Relaxed structures from a DFT study of these cases:
- the reaction Zn(Me2amd)* + F* + H(Me2amd)(g) → Zn(Me2amd)2* + HF(g) (Me2amd = N,N'-dimethylacetamidinate) at a top Zn atom (originally bonded to 5 F) on ZnF2(110)
- the reaction Zn(Me2amd)2* → Zn vacancy + Zn(Me2amd)2(g) (Me2amd = N,N'-dimethylacetamidinate) at a top Zn atom (originally bonded to 5 F) on ZnF2(110)
- the reaction Zn* + 2 F* → Zn vacancy + ZnF2(g) at a top Zn atom (originally bonded to 5 F) on ZnF2(110)
- the reaction Zn* + 2 F* + 2 H(Me2amd)(g) → Zn vacancy + Zn(Me2amd)2(g) + 2 HF(g) (Me2amd = N,N'-dimethylacetamidinate) at a top Zn atom (originally bonded to 5 F) on ZnF2(110)
- the vacancy left by removing a top Zn atom (originally bonded to 5 F) and 2 F on ZnF2(110)
- the etch reaction ZnF2(s) + 2 H(Me2amd)(g) → Zn(Me2amd)2(g) + 2 HF(g) (Me2amd = N,N'-dimethylacetamidinate) of bulk ZnF2 (P42/mnm)
- a top Zn atom (originally bonded to 5 F) carrying 1 Me2amd (the surface has 1 F fewer; Me2amd = N,N'-dimethylacetamidinate) on ZnF2(110)
- a top Zn atom (originally bonded to 5 F) carrying 2 Me2amd (the surface has 2 F fewer; Me2amd = N,N'-dimethylacetamidinate) on ZnF2(110)

They can include metastable forms and reference structures, such as a clean host or a free molecule. Learned potentials proposed many of the starting structures, and made any amorphous part.

A slab (C8F94H18N4Zn48), relaxed in r2SCAN+rVV10 with the first 40 atoms held:
172
Lattice="13.2354 0 0 6.6177 12.4841 0 0 0 30" pbc="T T F"
F 0.038 0 6
F 6.654 0 6
F 6.655 3.121 6
F 13.273 3.121 6
F 6.655 6.242 6
F 13.272 6.242 6
F 6.656 9.364 6
F 13.272 9.363 6
F 4.474 1.561 6.997
F 11.092 1.561 6.997
F 4.474 4.682 6.997
F 11.091 4.682 6.997
F 4.474 7.803 6.997
F 11.091 7.803 6.997
F 11.091 10.924 6.997
F 17.709 10.924 6.997
Zn 6.56 1.561 7.133
Zn 13.178 1.561 7.133
Zn 6.56 4.682 7.133
Zn 13.178 4.682 7.133
Zn 6.56 7.803 7.133
Zn 13.178 7.803 7.133
Zn 6.56 10.924 7.133
Zn 13.178 10.924 7.133
F 2.024 1.561 7.246
F 8.642 1.561 7.245
F 8.642 4.682 7.246
F 15.259 4.682 7.246
F 8.642 7.803 7.246
F 15.259 7.803 7.245
F 8.642 10.924 7.246
F 15.259 10.924 7.246
Zn 3.267 0 7.312
Zn 9.885 0 7.311
Zn 3.267 3.121 7.311
Zn 9.884 3.121 7.311
Zn 9.884 6.242 7.312
Zn 16.502 6.242 7.311
Zn 9.884 9.363 7.312
Zn 16.502 9.363 7.311
F 13.084 0.013 8.546
F 13.071 3.125 8.546
F 13.091 6.237 8.549
F 6.445 9.341 8.528
F 13.088 9.36 8.55
F 6.469 0.011 8.553
F 6.457 3.129 8.554
F 6.463 6.247 8.566
F 9.996 0.043 9.253
F 3.434 3.121 9.261
F 9.979 3.162 9.298
F 3.435 6.24 9.267
F 9.969 6.274 9.302
F 9.962 9.292 9.299
F 16.668 9.335 9.258
F 10.039 12.465 9.254
F 1.322 1.586 10.428
F 14.574 4.673 10.411
F 14.577 7.799 10.427
F 7.926 10.949 10.398
F 14.563 10.905 10.411
Zn 13.233 0.024 10.549
Zn 3.316 1.555 10.527
F 7.935 1.554 10.473
Zn 6.62 3.108 10.536
Zn 13.232 3.133 10.535
Zn 3.314 4.677 10.548
F 7.903 4.681 10.499
Zn 13.232 6.242 10.536
Zn 13.22 9.348 10.549
Zn 6.612 9.397 10.468
Zn 16.54 10.921 10.499
Zn 13.232 12.462 10.543
Zn 9.92 1.595 10.589
Zn 9.926 4.728 10.636
Zn 6.622 6.229 10.557
F 7.89 7.801 10.603
Zn 16.551 7.793 10.564
Zn 9.921 10.873 10.563
F 11.918 10.91 10.639
F 18.521 10.96 10.558
F 5.309 1.563 10.682
F 11.906 1.586 10.668
F 5.306 4.684 10.712
F 11.925 4.68 10.676
F 5.312 7.778 10.735
F 11.921 7.788 10.66
Zn 9.922 7.764 10.804
F 3.183 0.022 11.786
F 16.526 9.363 11.848
F 16.488 12.442 11.796
F 3.264 3.132 11.857
F 9.823 3.13 11.944
F 16.488 6.226 11.865
F 9.835 9.425 11.93
F 9.735 6.159 11.961
F 6.579 9.563 12.441
F 13.393 3.128 12.55
F 13.499 6.203 12.511
F 13.464 9.358 12.535
F 13.358 12.418 12.539
F 0.112 0.047 12.555
F 6.801 3.114 12.561
F 6.615 6.179 12.725
F 11.272 7.778 13.469
Zn 6.659 7.972 13.576
F 8.62 7.79 13.676
Zn 16.553 12.406 13.739
Zn 9.931 12.48 13.727
F 4.602 1.53 13.804
F 11.226 1.451 13.8
Zn 3.435 3.119 13.802
F 11.139 4.81 13.78
Zn 3.293 6.209 13.806
Zn 16.599 9.324 13.796
F 11.23 11.01 13.772
Zn 6.672 1.43 13.948
F 8.685 1.393 13.891
Zn 10.108 3.097 13.873
Zn 6.765 4.536 13.928
Zn 13.227 4.691 13.9
Zn 13.215 7.781 13.905
F 8.68 10.992 13.92
Zn 13.301 1.58 13.964
F 4.648 7.729 13.961
Zn 10.014 9.312 13.997
Zn 13.252 10.863 13.973
F 17.824 10.888 13.979
Zn 6.673 10.993 14.003
F 2.148 1.598 14.138
F 15.41 4.608 14.118
F 4.673 4.741 14.06
F 15.401 7.795 14.109
F 15.356 10.849 14.107
Zn 9.955 6.372 14.355
F 6.621 9.299 14.998
F 6.41 2.98 15.106
F 13 3.151 15.081
F 13.371 6.226 15.061
F 13.169 9.3 15.12
F 13.223 0.047 15.17
N 8.172 5.248 15.24
F 13.227 12.405 15.17
H 7.614 7.282 15.478
N 9.403 3.323 15.665
N 10.132 9.204 15.944
C 7.479 6.333 15.989
C 8.53 4.195 16.066
H 6.407 6.147 16.128
N 10.634 6.943 16.131
H 9.356 11.13 16.096
H 10.703 1.768 16.159
H 11.204 4.947 16.352
C 9.793 2.224 16.548
H 9.007 1.463 16.602
C 10.647 8.179 16.62
C 10.098 10.508 16.597
H 11.07 11.019 16.559
C 11.224 5.869 16.927
H 7.928 6.494 16.969
H 12.272 6.052 17.165
C 7.905 4.052 17.424
H 6.921 4.507 17.457
H 10.016 2.579 17.555
H 9.785 10.447 17.641
H 7.8 3 17.674
H 10.675 5.696 17.863
H 11.858 9.349 17.935
C 11.245 8.451 17.977
H 8.529 4.525 18.188
H 11.86 7.631 18.329
H 10.458 8.623 18.716

A slab (C8F94H18N4Zn48), relaxed in r2SCAN+rVV10 with the first 40 atoms held:
172
Lattice="13.2354 0 0 6.6177 12.4841 0 0 0 30" pbc="T T F"
F 0.038 0 6
F 6.654 0 6
F 6.655 3.121 6
F 13.273 3.121 6
F 6.655 6.242 6
F 13.272 6.242 6
F 6.656 9.364 6
F 13.272 9.363 6
F 4.474 1.561 6.997
F 11.092 1.561 6.997
F 4.474 4.682 6.997
F 11.091 4.682 6.997
F 4.474 7.803 6.997
F 11.091 7.803 6.997
F 11.091 10.924 6.997
F 17.709 10.924 6.997
Zn 6.56 1.561 7.133
Zn 13.178 1.561 7.133
Zn 6.56 4.682 7.133
Zn 13.178 4.682 7.133
Zn 6.56 7.803 7.133
Zn 13.178 7.803 7.133
Zn 6.56 10.924 7.133
Zn 13.178 10.924 7.133
F 2.024 1.561 7.246
F 8.642 1.561 7.245
F 8.642 4.682 7.246
F 15.259 4.682 7.246
F 8.642 7.803 7.246
F 15.259 7.803 7.245
F 8.642 10.924 7.246
F 15.259 10.924 7.246
Zn 3.267 0 7.312
Zn 9.885 0 7.311
Zn 3.267 3.121 7.311
Zn 9.884 3.121 7.311
Zn 9.884 6.242 7.312
Zn 16.502 6.242 7.311
Zn 9.884 9.363 7.312
Zn 16.502 9.363 7.311
F 13.084 0.013 8.546
F 13.072 3.125 8.547
F 13.092 6.237 8.549
F 6.445 9.342 8.528
F 13.089 9.36 8.55
F 6.469 0.011 8.554
F 6.457 3.129 8.554
F 6.462 6.247 8.566
F 9.996 0.043 9.253
F 3.433 3.121 9.261
F 9.979 3.162 9.298
F 3.434 6.24 9.267
F 9.969 6.274 9.3
F 9.961 9.292 9.299
F 16.667 9.335 9.258
F 10.038 12.465 9.254
F 1.321 1.586 10.428
F 14.574 4.674 10.412
F 14.576 7.799 10.429
F 7.925 10.949 10.399
F 14.562 10.905 10.412
Zn 13.232 0.024 10.548
Zn 3.316 1.556 10.527
F 7.934 1.554 10.473
Zn 6.62 3.108 10.536
Zn 13.232 3.133 10.536
Zn 3.313 4.677 10.548
F 7.902 4.68 10.497
Zn 13.232 6.242 10.536
Zn 13.22 9.349 10.549
Zn 6.611 9.397 10.468
Zn 16.54 10.921 10.499
Zn 13.232 12.463 10.544
Zn 9.92 1.595 10.59
Zn 9.926 4.728 10.634
Zn 6.622 6.229 10.557
F 7.889 7.802 10.602
Zn 16.55 7.793 10.564
Zn 9.92 10.873 10.564
F 11.917 10.91 10.638
F 18.521 10.96 10.557
F 5.309 1.564 10.682
F 11.906 1.586 10.666
F 5.305 4.684 10.712
F 11.925 4.681 10.674
F 5.311 7.778 10.735
F 11.921 7.788 10.66
Zn 9.922 7.764 10.803
F 3.185 0.023 11.786
F 16.526 9.363 11.848
F 16.489 12.442 11.797
F 3.264 3.132 11.857
F 9.824 3.131 11.945
F 16.488 6.226 11.865
F 9.835 9.424 11.931
F 9.735 6.159 11.956
F 6.577 9.562 12.441
F 13.496 6.203 12.512
F 13.461 9.359 12.536
F 13.356 12.419 12.541
F 0.109 0.048 12.555
F 6.801 3.115 12.562
F 13.39 3.13 12.55
F 6.615 6.178 12.726
F 11.269 7.776 13.475
Zn 6.659 7.972 13.575
F 8.62 7.786 13.678
Zn 16.551 12.406 13.739
Zn 9.93 12.481 13.728
F 4.601 1.531 13.809
F 11.226 1.451 13.801
Zn 3.434 3.12 13.802
F 11.136 4.814 13.786
Zn 3.294 6.21 13.806
Zn 16.598 9.324 13.796
F 11.229 11.011 13.777
Zn 6.672 1.43 13.95
F 8.684 1.393 13.89
Zn 10.108 3.098 13.873
Zn 6.766 4.537 13.93
Zn 13.225 4.693 13.902
Zn 13.214 7.781 13.904
F 8.678 10.993 13.915
Zn 13.3 1.58 13.964
F 4.649 7.73 13.963
Zn 10.011 9.313 13.997
Zn 13.251 10.863 13.976
F 17.823 10.888 13.981
Zn 6.671 10.994 14.001
F 2.146 1.599 14.137
F 15.409 4.609 14.118
F 4.673 4.742 14.063
F 15.401 7.795 14.109
F 15.355 10.849 14.107
Zn 9.954 6.373 14.37
F 6.623 9.3 14.997
F 6.413 2.981 15.108
F 12.999 3.151 15.081
F 13.37 6.227 15.063
F 13.171 9.299 15.121
F 13.224 0.047 15.171
N 8.174 5.249 15.244
F 13.228 12.406 15.172
H 7.605 7.28 15.48
N 9.404 3.322 15.665
N 10.125 9.208 15.945
C 7.479 6.332 15.993
C 8.533 4.195 16.069
H 6.409 6.14 16.138
N 10.634 6.951 16.141
H 9.292 11.109 16.11
H 10.7 1.761 16.154
H 11.162 4.947 16.404
C 9.794 2.222 16.547
H 9.005 1.464 16.605
C 10.656 8.191 16.618
C 10.058 10.509 16.602
H 11.013 11.051 16.556
C 11.224 5.886 16.949
H 7.932 6.498 16.971
H 12.285 6.048 17.147
C 7.915 4.054 17.43
H 6.933 4.512 17.469
H 10.023 2.576 17.553
H 9.757 10.433 17.649
H 7.808 3.002 17.68
H 10.705 5.758 17.908
C 11.28 8.459 17.965
H 11.745 9.441 17.98
H 8.545 4.524 18.189
H 12.039 7.721 18.203
H 10.526 8.429 18.757

A slab (C8F94H18N4Zn48), relaxed in r2SCAN+rVV10 with the first 40 atoms held:
172
Lattice="13.2354 0 0 6.6177 12.4841 0 0 0 30" pbc="T T F"
F 0.038 0 6
F 6.654 0 6
F 6.655 3.121 6
F 13.273 3.121 6
F 6.655 6.242 6
F 13.272 6.242 6
F 6.656 9.364 6
F 13.272 9.363 6
F 4.474 1.561 6.997
F 11.092 1.561 6.997
F 4.474 4.682 6.997
F 11.091 4.682 6.997
F 4.474 7.803 6.997
F 11.091 7.803 6.997
F 11.091 10.924 6.997
F 17.709 10.924 6.997
Zn 6.56 1.561 7.133
Zn 13.178 1.561 7.133
Zn 6.56 4.682 7.133
Zn 13.178 4.682 7.133
Zn 6.56 7.803 7.133
Zn 13.178 7.803 7.133
Zn 6.56 10.924 7.133
Zn 13.178 10.924 7.133
F 2.024 1.561 7.246
F 8.642 1.561 7.245
F 8.642 4.682 7.246
F 15.259 4.682 7.246
F 8.642 7.803 7.246
F 15.259 7.803 7.245
F 8.642 10.924 7.246
F 15.259 10.924 7.246
Zn 3.267 0 7.312
Zn 9.885 0 7.311
Zn 3.267 3.121 7.311
Zn 9.884 3.121 7.311
Zn 9.884 6.242 7.312
Zn 16.502 6.242 7.311
Zn 9.884 9.363 7.312
Zn 16.502 9.363 7.311
F 13.081 0.014 8.547
F 13.07 3.125 8.547
F 13.088 6.237 8.547
F 6.442 9.342 8.525
F 13.086 9.36 8.549
F 6.467 0.009 8.555
F 6.456 3.128 8.552
F 6.465 6.247 8.569
F 10.002 0.043 9.253
F 3.435 3.118 9.26
F 9.984 3.166 9.299
F 3.44 6.239 9.265
F 9.97 6.276 9.303
F 9.965 9.293 9.301
F 16.671 9.338 9.257
F 10.04 12.46 9.255
F 1.322 1.585 10.425
F 14.575 4.673 10.404
F 14.579 7.798 10.42
F 14.563 10.906 10.407
F 7.928 10.952 10.389
Zn 3.316 1.551 10.526
F 7.936 1.551 10.461
Zn 6.62 3.103 10.532
Zn 13.232 3.134 10.534
Zn 3.315 4.674 10.545
F 7.906 4.675 10.497
Zn 13.233 6.241 10.53
Zn 13.224 9.349 10.545
Zn 6.614 9.4 10.462
Zn 16.54 10.925 10.5
Zn 13.233 12.462 10.549
Zn 13.234 0.025 10.55
Zn 9.921 1.598 10.584
Zn 9.925 4.734 10.64
Zn 6.624 6.227 10.562
F 7.892 7.804 10.601
Zn 16.554 7.794 10.56
Zn 9.921 10.87 10.573
F 11.918 10.908 10.649
F 18.522 10.962 10.564
F 5.309 1.558 10.681
F 11.906 1.587 10.671
F 5.308 4.677 10.712
F 11.923 4.681 10.679
F 5.315 7.783 10.736
F 11.923 7.79 10.662
Zn 9.924 7.77 10.801
F 3.185 0.021 11.791
F 16.521 9.365 11.841
F 16.477 12.449 11.797
F 3.264 3.127 11.853
F 9.806 3.131 11.944
F 16.487 6.224 11.856
F 9.824 9.421 11.944
F 9.734 6.17 11.964
F 6.611 9.575 12.432
F 13.402 3.134 12.545
F 13.501 6.204 12.502
F 13.477 9.359 12.531
F 13.37 12.421 12.549
F 0.122 0.05 12.557
F 6.809 3.082 12.559
F 6.646 6.17 12.705
F 11.284 7.788 13.479
Zn 6.698 7.986 13.555
Zn 16.563 12.408 13.738
Zn 9.941 12.481 13.731
F 4.608 1.531 13.819
F 11.226 1.469 13.781
Zn 3.439 3.119 13.798
F 11.136 4.811 13.78
Zn 3.324 6.207 13.796
F 8.634 7.786 13.75
Zn 16.612 9.324 13.787
F 11.236 11.003 13.776
F 8.694 1.386 13.944
Zn 10.072 3.098 13.871
Zn 6.796 4.498 13.915
Zn 13.232 4.693 13.891
F 4.668 7.736 13.92
Zn 13.238 7.781 13.889
F 8.691 10.995 13.945
Zn 6.678 1.416 13.981
Zn 13.301 1.586 13.961
F 4.696 4.731 14.043
Zn 10.024 9.316 14.023
Zn 13.263 10.855 13.975
F 17.833 10.894 13.961
Zn 6.681 11 14.009
F 2.15 1.598 14.135
F 15.426 4.614 14.113
F 15.423 7.79 14.108
F 15.367 10.847 14.107
Zn 9.984 6.384 14.364
F 13.39 6.229 15.047
F 6.619 9.307 14.99
F 6.442 2.973 15.128
F 13.015 3.16 15.08
F 13.19 9.288 15.118
F 13.211 0.057 15.171
N 8.152 5.261 15.225
H 6.62 6.727 15.169
F 13.213 12.383 15.183
N 9.446 3.391 15.68
C 7.337 6.312 15.881
N 10.164 9.193 15.974
H 10.64 1.718 16.054
C 8.655 4.329 16.109
N 10.662 6.927 16.15
H 9.375 11.114 16.1
H 11.365 4.966 16.339
H 7.94 7.139 16.263
C 9.939 2.356 16.59
C 10.701 8.17 16.631
C 10.103 10.498 16.627
H 11.07 11.017 16.623
H 6.705 5.917 16.676
C 11.326 5.881 16.925
H 9.12 1.738 16.968
H 12.358 6.13 17.169
H 10.493 2.785 17.428
C 8.273 4.399 17.558
H 7.227 4.099 17.659
H 9.743 10.432 17.657
H 12.453 8.111 17.815
H 8.374 5.413 17.94
H 10.796 5.662 17.862
C 11.405 8.389 17.945
H 8.874 3.735 18.168
H 11.376 9.419 18.274
H 10.998 7.751 18.731

A slab (C8F94H18N4Zn48), relaxed in r2SCAN+rVV10 with the first 40 atoms held:
172
Lattice="13.2354 0 0 6.6177 12.4841 0 0 0 30" pbc="T T F"
F 0.038 0 6
F 6.654 0 6
F 6.655 3.121 6
F 13.273 3.121 6
F 6.655 6.242 6
F 13.272 6.242 6
F 6.656 9.364 6
F 13.272 9.363 6
F 4.474 1.561 6.997
F 11.092 1.561 6.997
F 4.474 4.682 6.997
F 11.091 4.682 6.997
F 4.474 7.803 6.997
F 11.091 7.803 6.997
F 11.091 10.924 6.997
F 17.709 10.924 6.997
Zn 6.56 1.561 7.133
Zn 13.178 1.561 7.133
Zn 6.56 4.682 7.133
Zn 13.178 4.682 7.133
Zn 6.56 7.803 7.133
Zn 13.178 7.803 7.133
Zn 6.56 10.924 7.133
Zn 13.178 10.924 7.133
F 2.024 1.561 7.246
F 8.642 1.561 7.245
F 8.642 4.682 7.246
F 15.259 4.682 7.246
F 8.642 7.803 7.246
F 15.259 7.803 7.245
F 8.642 10.924 7.246
F 15.259 10.924 7.246
Zn 3.267 0 7.312
Zn 9.885 0 7.311
Zn 3.267 3.121 7.311
Zn 9.884 3.121 7.311
Zn 9.884 6.242 7.312
Zn 16.502 6.242 7.311
Zn 9.884 9.363 7.312
Zn 16.502 9.363 7.311
F 13.081 0.013 8.547
F 13.07 3.125 8.546
F 13.088 6.238 8.547
F 6.443 9.342 8.526
F 13.087 9.361 8.549
F 6.468 0.009 8.556
F 6.456 3.128 8.553
F 6.465 6.247 8.57
F 10.001 0.042 9.253
F 3.436 3.118 9.26
F 9.982 3.166 9.299
F 3.441 6.239 9.265
F 9.97 6.276 9.301
F 9.965 9.294 9.302
F 16.67 9.338 9.257
F 10.04 12.46 9.255
F 1.322 1.585 10.424
F 14.576 4.674 10.403
F 14.579 7.798 10.42
F 14.563 10.907 10.409
F 7.929 10.952 10.391
Zn 13.234 0.024 10.549
Zn 3.316 1.552 10.525
F 7.936 1.55 10.462
Zn 6.62 3.103 10.533
Zn 13.233 3.134 10.535
Zn 3.316 4.674 10.546
F 7.905 4.675 10.498
Zn 13.233 6.242 10.53
Zn 13.225 9.348 10.545
Zn 6.614 9.399 10.463
Zn 16.541 10.925 10.5
Zn 13.233 12.462 10.549
Zn 9.921 1.598 10.584
Zn 9.925 4.734 10.639
Zn 6.624 6.227 10.562
F 7.892 7.804 10.602
Zn 16.555 7.794 10.561
Zn 9.921 10.87 10.573
F 11.918 10.908 10.65
F 18.522 10.961 10.565
F 5.309 1.558 10.682
F 11.907 1.587 10.669
F 5.308 4.677 10.713
F 11.923 4.681 10.676
F 5.315 7.782 10.738
F 11.923 7.791 10.661
Zn 9.924 7.769 10.799
F 3.186 0.022 11.791
F 16.521 9.365 11.842
F 16.479 12.449 11.797
F 3.264 3.127 11.854
F 9.807 3.131 11.944
F 16.488 6.224 11.857
F 9.822 9.42 11.944
F 9.736 6.171 11.959
F 6.613 9.573 12.434
F 13.399 3.135 12.544
F 13.499 6.203 12.503
F 13.478 9.356 12.532
F 0.12 0.051 12.557
F 6.809 3.082 12.561
F 13.369 12.422 12.55
F 6.646 6.169 12.709
F 11.284 7.786 13.484
Zn 6.701 7.985 13.557
Zn 16.563 12.408 13.738
Zn 9.941 12.483 13.732
F 4.608 1.533 13.826
F 11.224 1.471 13.782
Zn 3.438 3.121 13.799
F 11.13 4.814 13.788
Zn 3.326 6.208 13.797
F 8.636 7.781 13.754
Zn 16.612 9.324 13.788
F 11.235 11.004 13.769
F 8.693 1.385 13.943
Zn 10.066 3.098 13.871
Zn 6.799 4.5 13.916
Zn 13.228 4.693 13.89
F 4.668 7.737 13.922
Zn 13.239 7.783 13.894
F 8.69 10.998 13.945
Zn 6.677 1.417 13.984
Zn 13.299 1.586 13.961
F 4.696 4.731 14.046
Zn 10.023 9.318 14.018
Zn 13.262 10.857 13.972
F 17.833 10.893 13.962
Zn 6.681 11 14.009
F 2.149 1.599 14.132
F 15.425 4.616 14.112
F 15.422 7.79 14.109
F 15.367 10.848 14.106
Zn 9.992 6.39 14.383
F 13.385 6.227 15.047
F 6.621 9.306 14.992
F 6.446 2.976 15.13
F 13.016 3.16 15.079
F 13.184 9.294 15.119
F 13.209 0.058 15.171
N 8.155 5.263 15.231
H 6.615 6.72 15.173
F 13.209 12.382 15.184
N 9.445 3.389 15.682
C 7.336 6.311 15.885
N 10.153 9.2 15.969
H 10.631 1.709 16.051
C 8.658 4.33 16.113
H 9.351 11.115 16.124
N 10.668 6.941 16.169
H 7.935 7.143 16.264
H 11.316 4.965 16.373
C 9.942 2.356 16.591
C 10.685 8.185 16.644
C 10.108 10.506 16.618
H 11.072 11.03 16.565
H 6.709 5.916 16.683
C 11.324 5.889 16.946
H 9.124 1.747 16.985
H 12.374 6.11 17.141
H 10.511 2.786 17.419
C 8.285 4.402 17.563
H 7.242 4.092 17.673
H 9.811 10.443 17.667
H 8.378 5.419 17.94
H 10.819 5.702 17.902
H 11.909 9.375 17.929
C 11.303 8.472 17.989
H 8.897 3.748 18.172
H 11.929 7.66 18.339
H 10.525 8.645 18.738
